Relaxed crystal structures

Cr4Mn3As3 (I4/mmm), relaxed in PBE:
{"group": "I4/mmm", "cell": {"a": 3.769, "c": 19.118}, "sites": [["Cr", "8g", 0, 0.5, 0.0924], ["Mn", "2a", 0, 0, 0], ["Mn", "4e", 0, 0, 0.3096], ["As", "2b", 0, 0, 0.5], ["As", "4e", 0, 0, 0.1789]]}
